Relaxed point defects in SrLaSbS4 (Pnma)

Each is one defect in a periodic cell, named by the atoms that it adds and removes. Nearby atoms may have rearranged, and its site needn't be the most stable one. Unless it was free, the lattice is the bulk crystal's, which may come from another functional.

La in place of one Sr atom (La13S48Sb12Sr11, charge +1), relaxed in r2SCAN+rVV10:
84
Lattice="11.6754 0 0 0 12.3022 0 0 0 14.6252" pbc="T T T"
S 2.026 7.177 0.09
S 2.058 2.951 0.172
S 2.052 11.376 0.161
La 7.227 1.024 1.424
S 5.194 3.039 1.364
S 5.213 7.172 1.352
S 5.189 11.316 1.361
La 7.174 5.121 1.459
La 7.168 9.228 1.456
Sb 10.922 3.078 1.588
Sb 10.901 7.16 1.603
Sb 10.915 11.241 1.588
La 3.165 1.025 2.184
Sr 3.111 5.143 2.168
Sr 3.114 9.207 2.167
S 8.738 3.06 2.889
S 8.716 7.176 2.887
S 8.733 11.285 2.892
S 0.254 1.031 2.993
S 0.152 5.137 3.021
S 0.151 9.215 3.02
S 5.915 1.027 4.21
S 5.963 5.123 4.267
S 5.965 9.236 4.266
S 2.865 3.058 4.388
S 2.863 7.179 4.419
S 2.862 11.298 4.39
Sr 8.924 5.124 5.142
Sr 8.925 9.225 5.148
Sr 8.894 1.024 5.165
Sb 5.061 3.086 5.703
Sb 5.048 7.182 5.703
Sb 5.062 11.278 5.701
La 1.304 1.031 5.883
La 1.312 5.122 5.859
La 1.308 9.233 5.86
S 11.019 3.075 5.953
S 11.03 7.175 5.951
S 11.021 11.286 5.951
S 7.821 3.071 7.215
S 7.842 7.173 7.223
S 7.82 11.275 7.216
S 3.813 1.028 7.388
S 3.816 5.113 7.368
S 3.814 9.243 7.37
S 0.619 1.025 8.674
La 10.335 3.076 8.75
S 0.627 5.133 8.656
La 10.329 7.175 8.738
S 0.628 9.217 8.66
La 10.335 11.276 8.747
Sb 6.592 1.028 8.927
Sb 6.604 5.128 8.925
Sb 6.602 9.221 8.924
Sr 2.722 3.078 9.476
Sr 2.74 7.177 9.466
Sr 2.723 11.281 9.474
S 8.793 1.025 10.197
S 8.792 5.131 10.204
S 8.792 9.223 10.206
S 5.681 3.08 10.352
S 5.685 7.172 10.356
S 5.684 11.27 10.35
S 11.534 3.101 11.596
S 11.528 7.173 11.63
S 11.536 11.252 11.595
S 2.964 1.027 11.723
S 2.949 5.127 11.748
S 2.949 9.231 11.743
Sr 8.571 3.078 12.45
Sr 8.543 7.176 12.466
Sr 8.571 11.281 12.45
Sb 0.774 1.028 13.018
Sb 0.757 5.156 13.01
Sb 0.769 9.215 13.019
La 4.508 3.066 13.176
La 4.509 7.181 13.19
La 4.512 11.288 13.172
S 6.485 1.029 13.273
S 6.463 5.112 13.298
S 6.47 9.242 13.293
S 9.7 1.034 14.523
S 9.649 5.122 14.543
S 9.653 9.256 14.549

Sb in place of one S atom (La12S47Sb13Sr12, charge -1), loosely relaxed in r2SCAN+rVV10:
84
Lattice="11.6754 0 0 0 12.3022 0 0 0 14.6252" pbc="T T T"
S 2.032 3.049 0.091
S 2.063 7.174 0.107
S 2.031 11.303 0.086
S 5.224 3.085 1.341
S 5.221 7.17 1.304
S 5.221 11.263 1.344
La 7.176 1.02 1.436
La 7.194 5.141 1.426
La 7.19 9.204 1.425
Sb 10.908 3.093 1.591
Sb 10.955 7.179 1.597
Sb 10.906 11.265 1.592
Sr 3.135 1.024 2.174
Sr 3.148 5.133 2.186
Sr 3.148 9.213 2.183
S 8.724 3.078 2.878
S 8.78 7.175 2.858
S 8.723 11.267 2.881
S 0.143 1.024 2.999
S 0.166 5.128 3.017
S 0.167 9.224 3.016
S 5.962 1.027 4.223
S 6.033 5.268 4.17
S 6.038 9.083 4.172
S 2.836 3.073 4.385
S 2.88 7.176 4.423
S 2.831 11.274 4.384
Sr 8.921 5.138 5.135
Sr 8.923 9.205 5.139
Sr 8.873 1.022 5.151
Sb 5.177 7.175 5.571
Sb 5.026 3.033 5.711
Sb 5.019 11.318 5.712
La 1.229 1.025 5.783
La 1.349 5.112 5.881
S 11.058 7.173 5.94
La 1.345 9.236 5.884
S 10.981 3.096 5.963
S 10.98 11.256 5.959
S 7.782 2.997 7.245
S 7.862 7.171 7.173
S 7.778 11.342 7.244
S 3.801 5.022 7.445
S 3.804 9.337 7.444
Sb 3.988 1.028 7.502
S 0.619 1.021 8.613
S 0.587 5.142 8.661
La 10.298 7.179 8.726
S 0.594 9.205 8.664
La 10.306 3.052 8.777
La 10.307 11.29 8.772
Sb 6.573 1.024 8.915
Sb 6.54 5.101 8.925
Sb 6.54 9.251 8.921
Sr 2.74 7.175 9.438
Sr 2.591 3.148 9.624
Sr 2.592 11.205 9.623
S 8.769 5.127 10.192
S 8.767 9.224 10.194
S 8.949 1.021 10.295
S 5.663 7.171 10.331
S 5.664 3.13 10.377
S 5.665 11.214 10.379
S 11.589 3.115 11.594
S 11.536 7.171 11.601
S 11.592 11.235 11.595
S 2.975 1.023 11.767
S 2.962 5.166 11.769
S 2.965 9.185 11.766
Sr 8.599 3.065 12.442
Sr 8.585 7.174 12.44
Sr 8.596 11.285 12.443
Sb 0.773 5.142 13.044
Sb 0.775 9.201 13.04
Sb 0.803 1.024 13.059
La 4.53 3.086 13.185
La 4.537 7.177 13.184
La 4.534 11.264 13.187
S 6.483 1.026 13.266
S 6.504 5.125 13.26
S 6.504 9.222 13.256
S 9.67 1.021 14.537
S 9.68 5.11 14.518
S 9.679 9.236 14.517

Sb in place of one Sr atom (La12S48Sb13Sr11, charge +3), loosely relaxed in r2SCAN+rVV10:
84
Lattice="11.6754 0 0 0 12.3022 0 0 0 14.6252" pbc="T T T"
S 1.989 3.338 0.021
S 5.09 7.164 1.34
La 7.298 1.017 1.351
S 5.169 2.998 1.382
S 5.095 11.354 1.366
La 7.16 5.137 1.474
Sb 10.91 3.015 1.605
Sb 10.901 7.053 1.571
La 7.066 9.206 1.555
Sb 11.017 11.281 1.691
Sr 3.081 5.094 2.235
Sr 3.024 9.217 2.205
Sb 3.871 1.047 2.745
S 8.693 7.201 2.841
S 8.707 11.228 2.813
S 8.704 3.075 2.867
S 0.138 5.119 3.043
S 0.129 0.994 3.074
S 0.124 9.277 3.067
S 5.891 1.031 4.15
S 5.969 5.182 4.301
S 5.966 9.181 4.311
S 2.917 11.318 4.43
S 2.915 3.062 4.454
S 2.873 7.175 4.459
Sr 8.993 1.013 5.072
Sr 8.934 5.132 5.149
Sr 8.952 9.224 5.145
Sb 5.112 7.164 5.67
La 1.319 1.028 5.89
Sb 5.03 3.203 5.905
La 1.299 5.137 5.889
S 11.039 7.183 5.946
La 1.294 9.252 5.856
Sb 5.012 11.17 5.892
S 11.014 11.3 5.948
S 11.029 3.081 5.952
S 7.811 3.01 7.211
S 7.857 7.149 7.22
S 7.81 11.288 7.199
S 3.876 1.048 7.397
S 3.831 4.989 7.405
S 3.813 9.39 7.383
S 0.654 9.258 8.631
S 0.638 1.021 8.665
La 10.345 3.077 8.741
S 0.641 5.141 8.699
La 10.348 7.219 8.738
La 10.332 11.276 8.721
Sb 6.633 1.072 8.939
Sb 6.621 9.267 8.936
Sb 6.64 5.179 8.974
Sr 2.728 3.05 9.515
Sr 2.688 7.199 9.522
Sr 2.717 11.302 9.506
S 8.827 1.027 10.201
S 8.842 5.147 10.217
S 8.787 9.247 10.199
S 5.721 3.093 10.372
S 5.684 7.19 10.368
S 5.691 11.242 10.376
S 11.559 2.943 11.607
S 11.569 7.377 11.556
S 11.569 11.242 11.629
S 3.001 5.131 11.709
S 2.928 9.222 11.733
S 2.96 1.008 11.778
Sr 8.553 3.082 12.429
Sr 8.613 7.173 12.439
Sr 8.582 11.295 12.424
Sb 0.736 0.992 13.017
Sb 0.863 5 13.048
Sb 0.734 9.195 13.043
La 4.511 11.259 13.137
La 4.505 3.065 13.163
La 4.527 7.187 13.16
S 6.476 1.008 13.262
S 6.478 5.119 13.335
S 6.569 9.241 13.404
S 10.078 9.198 14.244
S 9.709 1.108 14.471
S 9.695 5.164 14.594
S 1.826 7.32 14.561
S 1.88 10.86 14.577

Sb in place of one La atom (La11S48Sb13Sr12, charge +2), loosely relaxed in r2SCAN+rVV10:
84
Lattice="11.6754 0 0 0 12.3022 0 0 0 14.6252" pbc="T T T"
S 1.989 3.064 0.09
S 1.988 7.149 0.07
S 1.984 11.196 0.074
La 7.152 1.031 1.42
S 5.172 3.081 1.353
La 7.136 5.116 1.422
S 5.17 7.171 1.365
La 7.127 9.233 1.42
S 5.169 11.281 1.351
Sb 10.855 3.092 1.567
Sb 10.914 7.123 1.603
Sb 10.861 11.156 1.571
Sr 3.105 1.028 2.232
Sr 3.07 5.108 2.175
Sr 3.08 9.234 2.182
S 8.689 3.084 2.875
S 8.696 7.174 2.859
S 8.685 11.26 2.865
S 0.154 1.029 3.089
S 0.099 5.143 3.06
S 0.099 9.21 3.055
S 5.915 1.039 4.237
S 5.997 5.082 4.294
S 5.988 9.264 4.278
S 2.852 7.173 4.437
S 2.849 3.04 4.49
S 2.839 11.314 4.477
Sr 8.821 1.015 5.097
Sr 8.971 5.159 5.057
Sr 8.965 9.2 5.057
Sb 0.908 1.04 5.592
Sb 5.081 3.086 5.661
Sb 5.057 11.219 5.668
Sb 5.006 7.155 5.756
S 10.937 2.992 5.944
La 1.342 5.094 5.873
La 1.338 9.269 5.87
S 10.942 11.369 5.948
S 11.046 7.18 5.962
S 7.859 7.197 7.232
S 7.779 2.774 7.364
S 3.839 5.215 7.389
S 3.851 9.189 7.374
S 7.755 11.509 7.376
S 4.338 1.026 7.755
S 0.786 1.024 8.48
S 0.646 5.096 8.638
S 0.653 9.253 8.64
La 10.413 3.017 8.811
La 10.376 7.176 8.754
La 10.413 11.322 8.806
Sb 6.578 1.026 8.898
Sb 6.644 5.169 8.918
Sb 6.662 9.207 8.905
Sr 2.784 3.079 9.471
Sr 2.72 7.181 9.486
Sr 2.785 11.286 9.471
S 8.77 1.02 10.215
S 8.826 5.117 10.177
S 8.831 9.239 10.188
S 5.785 3.009 10.348
S 5.736 7.159 10.323
S 5.775 11.355 10.347
S 11.531 3.044 11.575
S 11.55 7.164 11.558
S 11.541 11.307 11.575
S 2.956 1.033 11.738
S 2.989 5.128 11.717
S 2.997 9.242 11.71
Sr 8.599 7.174 12.442
Sr 8.562 3.07 12.456
Sr 8.574 11.294 12.466
Sb 0.772 1.081 13.035
Sb 0.798 5.183 12.992
Sb 0.812 9.287 12.997
La 4.494 3.067 13.2
S 6.481 5.129 13.249
La 4.509 7.178 13.191
S 6.49 9.224 13.243
La 4.499 11.288 13.195
S 6.468 1.028 13.273
S 9.666 1.072 14.542
S 9.688 5.102 14.558
S 9.69 9.305 14.556
